Relaxed structures from a DFT study of the etch step (*Ge)2(*GeH)SiH + H2O(g) → (*Ge)(*GeH)SiH(OH) + *GeH (H2O breaking the Si-Ge back bond) on Si0.5Ge0.5(100)-(2×1), with one H on each dimer atom

They can include metastable forms, forms that only their symmetry keeps from distorting, and reference structures, such as a clean host or a free molecule. Many lattices were held, and may come from another functional. Learned potentials proposed many of the starting structures, and made any amorphous part.

A slab (28 Ge, 26 H, 1 O and 28 Si atoms), relaxed in r2SCAN+rVV10 with the first 32 atoms held:
83
Lattice="11.0667 0 0 0 11.0667 0 0 0 25" pbc="T T F"
H 3.598 0.842 6.015
H 9.121 0.841 6.005
H 4.704 1.916 6.021
H 10.257 1.954 6.036
H 0.807 3.582 6.037
H 6.372 3.599 6.016
H 1.93 4.685 6.029
H 7.483 4.721 6.046
H 9.133 6.326 6.044
H 3.584 6.371 6
H 4.724 7.489 6.036
H 10.237 7.505 6.044
H 0.831 9.102 6.049
H 6.342 9.119 6.042
H 1.928 10.234 6.016
H 7.467 10.225 6.018
Ge 2.767 0 6.959
Ge 8.3 0 6.959
Si 0 2.767 6.959
Ge 5.533 2.767 6.959
Ge 2.767 5.533 6.959
Si 8.3 5.533 6.959
Si 0 8.3 6.959
Si 5.533 8.3 6.959
Si 1.383 1.383 8.343
Ge 6.917 1.383 8.343
Si 4.15 4.15 8.343
Ge 9.683 4.15 8.343
Si 1.383 6.917 8.343
Si 6.917 6.917 8.343
Ge 4.15 9.683 8.343
Ge 9.683 9.683 8.343
Si 2.722 2.807 9.675
Si 0.054 5.511 9.705
Ge 5.534 5.534 9.728
Ge 2.753 8.28 9.745
Si 8.258 8.3 9.689
Si 5.549 11.047 9.719
Ge 11.065 0.047 9.766
Ge 8.333 2.743 9.793
Ge 4.116 1.386 10.992
Ge 9.665 6.897 10.991
Si 1.362 4.121 11.138
Si 6.939 4.17 11.071
Si 1.398 9.705 11.065
Si 9.719 1.403 11.238
Ge 4.158 6.918 11.228
Ge 6.906 9.664 11.173
Ge 5.538 2.777 12.37
Si 8.289 5.537 12.374
Ge 11.055 8.322 12.37
Si 2.768 11.056 12.37
Si 0.034 2.766 12.596
Ge 2.722 5.487 12.62
Si 5.539 8.301 12.648
Ge 8.341 11.061 12.639
Si 1.455 1.286 13.835
Si 6.99 6.835 13.849
Si 4.086 9.77 13.842
Ge 6.833 1.44 13.941
Ge 9.635 4.231 13.881
Ge 1.281 6.977 13.939
Si 9.775 9.606 13.919
Ge 4.227 4.08 13.955
Si 5.006 0.442 15.117
Ge 3.272 2.165 15.146
Si 6.067 5.08 15.123
Ge 8.795 7.782 15.133
Ge 2.272 8.863 15.131
Si 0.513 10.576 15.065
Ge 7.776 3.324 15.184
Si 10.521 6.05 15.153
H 5.352 0.032 16.509
O 10.995 2.834 16.545
H 5.717 5.502 16.511
H 0.172 10.968 16.472
H 2.868 2.503 16.607
H 8.152 2.976 16.638
H 10.866 5.686 16.556
H 8.364 8.162 16.568
H 2.665 8.533 16.589
H 0.015 1.896 16.755
H 0.778 3.209 16.8

A slab (28 Ge, 26 H, 1 O and 28 Si atoms), relaxed in r2SCAN+rVV10 with the first 32 atoms held:
83
Lattice="11.0667 0 0 0 11.0667 0 0 0 25" pbc="T T F"
H 3.598 0.842 6.015
H 9.121 0.841 6.005
H 4.704 1.916 6.021
H 10.257 1.954 6.036
H 0.807 3.582 6.037
H 6.372 3.599 6.016
H 1.93 4.685 6.029
H 7.483 4.721 6.046
H 9.133 6.326 6.044
H 3.584 6.371 6
H 4.724 7.489 6.036
H 10.237 7.505 6.044
H 0.831 9.102 6.049
H 6.342 9.119 6.042
H 1.928 10.234 6.016
H 7.467 10.225 6.018
Ge 2.767 0 6.959
Ge 8.3 0 6.959
Si 0 2.767 6.959
Ge 5.533 2.767 6.959
Ge 2.767 5.533 6.959
Si 8.3 5.533 6.959
Si 0 8.3 6.959
Si 5.533 8.3 6.959
Si 1.383 1.383 8.343
Ge 6.917 1.383 8.343
Si 4.15 4.15 8.343
Ge 9.683 4.15 8.343
Si 1.383 6.917 8.343
Si 6.917 6.917 8.343
Ge 4.15 9.683 8.343
Ge 9.683 9.683 8.343
Si 2.723 2.807 9.675
Si 0.055 5.51 9.706
Ge 5.532 5.534 9.729
Ge 2.753 8.28 9.746
Si 8.258 8.299 9.689
Si 5.549 11.048 9.718
Ge -0.001 0.045 9.766
Ge 8.333 2.742 9.794
Ge 4.115 1.384 10.993
Ge 9.667 6.896 10.992
Si 1.364 4.121 11.139
Si 6.937 4.167 11.071
Si 1.398 9.704 11.067
Si 9.722 1.404 11.239
Ge 4.158 6.918 11.231
Ge 6.907 9.665 11.172
Ge 5.534 2.777 12.374
Si 8.283 5.541 12.371
Ge 11.057 8.319 12.374
Si 2.764 11.058 12.372
Si 0.039 2.764 12.599
Ge 2.723 5.485 12.625
Si 5.537 8.305 12.647
Ge 8.346 11.059 12.638
Si 1.461 1.292 13.845
Si 6.987 6.841 13.848
Si 4.085 9.773 13.841
Ge 6.829 1.428 13.939
Ge 9.64 4.241 13.871
Ge 1.283 6.975 13.946
Si 9.779 9.607 13.92
Ge 4.218 4.071 13.963
Si 4.998 0.446 15.12
Si 6.055 5.089 15.12
Ge 8.792 7.786 15.133
Ge 2.274 8.864 15.133
Si 0.518 10.577 15.067
Ge 3.265 2.17 15.172
Ge 7.764 3.332 15.154
Si 10.519 6.054 15.158
H 5.358 0.023 16.506
H 5.722 5.497 16.516
H 0.176 10.961 16.475
H 2.86 2.504 16.622
O 0.071 2.838 16.595
H 8.157 2.996 16.622
H 10.847 5.673 16.56
H 8.358 8.166 16.566
H 2.67 8.536 16.591
H 0.201 1.906 16.812
H 10.207 3 16.794

A slab (28 Ge, 26 H, 1 O and 28 Si atoms), relaxed in r2SCAN+rVV10 with the first 32 atoms held:
83
Lattice="11.0667 0 0 0 11.0667 0 0 0 25" pbc="T T F"
H 3.598 0.842 6.015
H 9.121 0.841 6.005
H 4.704 1.916 6.021
H 10.257 1.954 6.036
H 0.807 3.582 6.037
H 6.372 3.599 6.016
H 1.93 4.685 6.029
H 7.483 4.721 6.046
H 9.133 6.326 6.044
H 3.584 6.371 6
H 4.724 7.489 6.036
H 10.237 7.505 6.044
H 0.831 9.102 6.049
H 6.342 9.119 6.042
H 1.928 10.234 6.016
H 7.467 10.225 6.018
Ge 2.767 0 6.959
Ge 8.3 0 6.959
Si 0 2.767 6.959
Ge 5.533 2.767 6.959
Ge 2.767 5.533 6.959
Si 8.3 5.533 6.959
Si 0 8.3 6.959
Si 5.533 8.3 6.959
Si 1.383 1.383 8.343
Ge 6.917 1.383 8.343
Si 4.15 4.15 8.343
Ge 9.683 4.15 8.343
Si 1.383 6.917 8.343
Si 6.917 6.917 8.343
Ge 4.15 9.683 8.343
Ge 9.683 9.683 8.343
Si 2.724 2.808 9.675
Si 0.055 5.513 9.706
Ge 5.531 5.535 9.728
Ge 2.751 8.28 9.746
Si 8.259 8.299 9.691
Si 5.551 11.046 9.718
Ge 11.065 0.044 9.766
Ge 8.333 2.74 9.792
Ge 4.117 1.383 10.989
Ge 9.67 6.901 10.997
Si 1.367 4.127 11.139
Si 6.936 4.165 11.067
Si 1.396 9.702 11.068
Si 9.717 1.398 11.238
Ge 4.158 6.922 11.23
Ge 6.909 9.665 11.175
Ge 5.535 2.776 12.372
Si 8.281 5.539 12.366
Ge 11.055 8.327 12.388
Si 2.769 11.054 12.365
Si 0.041 2.761 12.584
Ge 2.724 5.494 12.628
Si 5.537 8.306 12.648
Ge 8.346 11.056 12.649
Si 1.454 1.279 13.826
Si 6.987 6.836 13.845
Si 4.083 9.774 13.845
Ge 6.829 1.436 13.943
Ge 9.638 4.234 13.858
Si 9.787 9.617 13.945
Ge 4.224 4.077 13.96
Ge 1.291 6.989 13.959
Si 4.994 0.451 15.119
Si 6.068 5.08 15.119
Si 10.519 6.047 15.145
Ge 8.791 7.78 15.13
Ge 2.267 8.89 15.148
Si 0.509 10.606 15.108
Ge 3.255 2.172 15.152
Ge 7.78 3.324 15.168
H 5.343 0.035 16.51
H 5.734 5.495 16.514
H 10.84 5.622 16.541
H 0.177 11.062 16.485
H 2.824 2.513 16.597
H 8.19 2.986 16.621
H 8.331 8.13 16.566
H 2.71 8.548 16.592
O 11.05 8.405 17.639
H 0.741 7.857 17.866
H 10.283 7.87 17.872

A slab (28 Ge, 26 H, 1 O and 28 Si atoms), relaxed in r2SCAN+rVV10 with the first 32 atoms held:
83
Lattice="11.0667 0 0 0 11.0667 0 0 0 25" pbc="T T F"
H 3.598 0.842 6.015
H 9.121 0.841 6.005
H 4.704 1.916 6.021
H 10.257 1.954 6.036
H 0.807 3.582 6.037
H 6.372 3.599 6.016
H 1.93 4.685 6.029
H 7.483 4.721 6.046
H 9.133 6.326 6.044
H 3.584 6.371 6
H 4.724 7.489 6.036
H 10.237 7.505 6.044
H 0.831 9.102 6.049
H 6.342 9.119 6.042
H 1.928 10.234 6.016
H 7.467 10.225 6.018
Ge 2.767 0 6.959
Ge 8.3 0 6.959
Si 0 2.767 6.959
Ge 5.533 2.767 6.959
Ge 2.767 5.533 6.959
Si 8.3 5.533 6.959
Si 0 8.3 6.959
Si 5.533 8.3 6.959
Si 1.383 1.383 8.343
Ge 6.917 1.383 8.343
Si 4.15 4.15 8.343
Ge 9.683 4.15 8.343
Si 1.383 6.917 8.343
Si 6.917 6.917 8.343
Ge 4.15 9.683 8.343
Ge 9.683 9.683 8.343
Si 2.722 2.807 9.675
Si 0.054 5.51 9.706
Ge 5.532 5.534 9.728
Ge 2.752 8.28 9.746
Si 8.257 8.3 9.688
Si 5.548 11.048 9.719
Ge 11.065 0.046 9.766
Ge 8.333 2.743 9.794
Ge 4.114 1.385 10.993
Ge 9.665 6.897 10.99
Si 1.362 4.12 11.139
Si 6.935 4.167 11.071
Si 1.398 9.704 11.067
Si 9.721 1.405 11.239
Ge 4.155 6.917 11.23
Ge 6.906 9.665 11.172
Ge 5.532 2.778 12.375
Si 8.281 5.542 12.369
Ge 11.056 8.32 12.372
Si 2.764 11.058 12.372
Si 0.038 2.764 12.601
Ge 2.721 5.484 12.625
Si 5.535 8.304 12.645
Ge 8.345 11.06 12.637
Si 1.46 1.291 13.845
Si 6.985 6.841 13.847
Si 4.084 9.771 13.841
Ge 6.825 1.427 13.938
Ge 9.637 4.242 13.869
Ge 1.28 6.974 13.944
Si 9.777 9.607 13.919
Ge 4.216 4.071 13.964
Si 4.997 0.443 15.121
Si 6.053 5.089 15.119
Ge 8.789 7.787 15.132
Ge 2.272 8.862 15.131
Si 0.517 10.576 15.065
Ge 3.265 2.167 15.172
Ge 7.76 3.332 15.151
Si 10.515 6.055 15.157
H 5.359 0.02 16.506
O 0.071 2.827 16.495
H 5.722 5.497 16.516
H 0.177 10.958 16.474
H 2.862 2.499 16.623
H 8.157 2.997 16.618
H 10.844 5.674 16.559
H 8.356 8.167 16.566
H 2.666 8.535 16.589
H 0.211 1.907 16.75
H 10.219 3.003 16.732

A slab (28 Ge, 26 H, 1 O and 28 Si atoms), relaxed in r2SCAN+rVV10 with the first 32 atoms held:
83
Lattice="11.0667 0 0 0 11.0667 0 0 0 25" pbc="T T F"
H 3.598 0.842 6.015
H 9.121 0.841 6.005
H 4.704 1.916 6.021
H 10.257 1.954 6.036
H 0.807 3.582 6.037
H 6.372 3.599 6.016
H 1.93 4.685 6.029
H 7.483 4.721 6.046
H 9.133 6.326 6.044
H 3.584 6.371 6
H 4.724 7.489 6.036
H 10.237 7.505 6.044
H 0.831 9.102 6.049
H 6.342 9.119 6.042
H 1.928 10.234 6.016
H 7.467 10.225 6.018
Ge 2.767 0 6.959
Ge 8.3 0 6.959
Si 0 2.767 6.959
Ge 5.533 2.767 6.959
Ge 2.767 5.533 6.959
Si 8.3 5.533 6.959
Si 0 8.3 6.959
Si 5.533 8.3 6.959
Si 1.383 1.383 8.343
Ge 6.917 1.383 8.343
Si 4.15 4.15 8.343
Ge 9.683 4.15 8.343
Si 1.383 6.917 8.343
Si 6.917 6.917 8.343
Ge 4.15 9.683 8.343
Ge 9.683 9.683 8.343
Si 2.724 2.819 9.674
Si 0.058 5.514 9.705
Ge 5.514 5.544 9.734
Si 8.263 8.301 9.69
Si 5.552 11.046 9.718
Ge 0.013 0.015 9.753
Ge 8.326 2.748 9.784
Ge 2.752 8.277 9.756
Ge 4.119 1.395 10.978
Ge 9.683 6.908 10.995
Si 1.366 4.133 11.145
Si 6.927 4.179 11.062
Si 1.394 9.681 11.093
Si 9.713 1.365 11.179
Ge 6.908 9.661 11.174
Ge 4.135 6.919 11.267
Si 8.285 5.557 12.349
Ge 5.529 2.792 12.369
Ge 11.041 8.313 12.433
Si 2.783 11.06 12.351
Si 0.04 2.698 12.507
Ge 8.338 0.013 12.623
Ge 2.679 5.502 12.699
Si 5.554 8.299 12.659
Ge 9.596 4.115 13.72
Si 1.473 1.295 13.805
Si 4.126 9.812 13.823
Ge 6.837 1.461 13.934
Si 7.025 6.839 13.866
Si 9.77 9.667 13.931
Ge 4.236 4.092 13.975
Ge 1.257 7.028 14.075
H 10.548 5.074 14.452
Si 5.016 0.476 15.114
Si 6.097 5.081 15.134
Ge 2.325 8.955 15.123
Si 0.526 10.632 15.076
Ge 3.264 2.183 15.152
Ge 7.808 3.326 15.174
Ge 8.703 7.937 15.201
Si 10.718 6.771 15.893
H 5.364 0.047 16.5
H 5.764 5.492 16.53
H 8.053 8.505 16.488
H 0.187 11.063 16.465
H 2.815 2.507 16.595
H 8.256 2.965 16.605
H 2.732 8.657 16.585
O 10.549 5.347 16.733
H 0.185 7.74 16.909
H 10.766 5.426 17.667

A slab (28 Ge, 26 H, 1 O and 28 Si atoms), relaxed in r2SCAN+rVV10 with the first 32 atoms held:
83
Lattice="11.0667 0 0 0 11.0667 0 0 0 25" pbc="T T F"
H 3.598 0.842 6.015
H 9.121 0.841 6.005
H 4.704 1.916 6.021
H 10.257 1.954 6.036
H 0.807 3.582 6.037
H 6.372 3.599 6.016
H 1.93 4.685 6.029
H 7.483 4.721 6.046
H 9.133 6.326 6.044
H 3.584 6.371 6
H 4.724 7.489 6.036
H 10.237 7.505 6.044
H 0.831 9.102 6.049
H 6.342 9.119 6.042
H 1.928 10.234 6.016
H 7.467 10.225 6.018
Ge 2.767 0 6.959
Ge 8.3 0 6.959
Si 0 2.767 6.959
Ge 5.533 2.767 6.959
Ge 2.767 5.533 6.959
Si 8.3 5.533 6.959
Si 0 8.3 6.959
Si 5.533 8.3 6.959
Si 1.383 1.383 8.343
Ge 6.917 1.383 8.343
Si 4.15 4.15 8.343
Ge 9.683 4.15 8.343
Si 1.383 6.917 8.343
Si 6.917 6.917 8.343
Ge 4.15 9.683 8.343
Ge 9.683 9.683 8.343
Si 2.724 2.819 9.674
Si 0.057 5.515 9.706
Ge 5.513 5.544 9.734
Si 8.263 8.302 9.69
Si 5.552 11.046 9.717
Ge 0.011 0.015 9.755
Ge 8.325 2.75 9.785
Ge 2.751 8.278 9.756
Ge 4.12 1.395 10.978
Ge 9.683 6.911 10.996
Si 1.366 4.135 11.145
Si 6.927 4.181 11.063
Si 1.393 9.682 11.095
Si 9.711 1.367 11.178
Ge 6.907 9.66 11.173
Ge 4.133 6.919 11.268
Si 8.286 5.558 12.349
Ge 5.529 2.793 12.369
Ge 11.042 8.312 12.437
Si 2.783 11.061 12.352
Si 0.04 2.699 12.505
Ge 8.336 0.015 12.622
Ge 2.676 5.505 12.702
Si 5.553 8.299 12.659
Ge 9.598 4.118 13.72
Si 1.474 1.299 13.806
Si 4.126 9.814 13.824
Ge 6.839 1.466 13.934
Si 7.025 6.843 13.866
Si 9.771 9.671 13.929
Ge 4.237 4.096 13.975
Ge 1.253 7.026 14.085
H 10.555 5.076 14.448
Si 5.016 0.479 15.114
Si 6.098 5.085 15.135
Ge 2.324 8.959 15.126
Si 0.524 10.637 15.077
Ge 3.264 2.188 15.154
Ge 7.81 3.331 15.174
Ge 8.698 7.948 15.202
Si 10.706 6.778 15.902
H 0.184 0.002 16.465
H 5.365 0.049 16.5
H 5.763 5.496 16.53
H 8.044 8.516 16.488
H 2.815 2.511 16.599
H 8.255 2.968 16.605
H 2.732 8.664 16.589
O 10.496 5.36 16.742
H 0.186 7.737 16.92
H 10.787 5.405 17.657

A slab (28 Ge, 26 H, 1 O and 28 Si atoms), relaxed in r2SCAN+rVV10 with the first 32 atoms held:
83
Lattice="11.0667 0 0 0 11.0667 0 0 0 25" pbc="T T F"
H 3.598 0.842 6.015
H 9.121 0.841 6.006
H 4.704 1.916 6.021
H 10.257 1.954 6.036
H 0.807 3.582 6.037
H 6.372 3.599 6.017
H 1.93 4.685 6.029
H 7.483 4.721 6.046
H 9.133 6.326 6.044
H 3.584 6.371 6
H 4.724 7.488 6.036
H 10.237 7.505 6.044
H 0.831 9.102 6.049
H 6.342 9.119 6.042
H 1.928 10.234 6.017
H 7.467 10.225 6.018
Ge 2.767 0 6.959
Ge 8.3 0 6.959
Si 0 2.767 6.959
Ge 5.533 2.767 6.959
Ge 2.767 5.533 6.959
Si 8.3 5.533 6.959
Si 0 8.3 6.959
Si 5.533 8.3 6.959
Si 1.383 1.383 8.343
Ge 6.917 1.383 8.343
Si 4.15 4.15 8.343
Ge 9.683 4.15 8.343
Si 1.383 6.917 8.343
Si 6.917 6.917 8.343
Ge 4.15 9.683 8.343
Ge 9.683 9.683 8.343
Si 2.724 2.82 9.674
Si 0.058 5.514 9.706
Ge 5.514 5.544 9.737
Si 8.263 8.301 9.69
Si 5.552 11.047 9.717
Ge 0.013 0.012 9.751
Ge 8.326 2.75 9.785
Ge 2.751 8.277 9.757
Ge 4.12 1.396 10.978
Ge 9.688 6.913 10.996
Si 1.369 4.138 11.146
Si 6.931 4.182 11.067
Si 1.393 9.68 11.097
Si 9.714 1.364 11.174
Ge 6.907 9.66 11.171
Ge 4.132 6.918 11.271
Si 2.786 11.059 12.35
Ge 5.527 2.797 12.371
Si 8.288 5.567 12.352
Ge 11.043 8.312 12.443
Si 0.048 2.692 12.498
Ge 8.341 0.012 12.617
Ge 2.672 5.51 12.711
Si 5.555 8.299 12.66
Ge 9.597 4.107 13.704
Si 1.479 1.295 13.804
Si 4.124 9.809 13.823
Ge 6.833 1.45 13.925
Si 7.03 6.848 13.873
Si 9.769 9.67 13.932
Ge 4.233 4.095 13.978
Ge 1.241 7.025 14.1
H 10.553 5.034 14.481
Si 5.015 0.471 15.116
Si 6.094 5.088 15.133
Ge 2.324 8.955 15.127
Si 0.526 10.636 15.075
Ge 3.268 2.183 15.155
Ge 7.793 3.322 15.155
Ge 8.696 7.957 15.218
Si 10.715 6.819 15.957
H 0.187 0.004 16.462
H 5.369 0.043 16.5
H 10.212 4.684 16.5
H 5.772 5.487 16.534
H 8.018 8.548 16.479
H 2.815 2.506 16.596
H 8.268 2.98 16.588
H 2.734 8.67 16.589
O 10.58 5.478 16.902
H 0.197 7.805 16.931
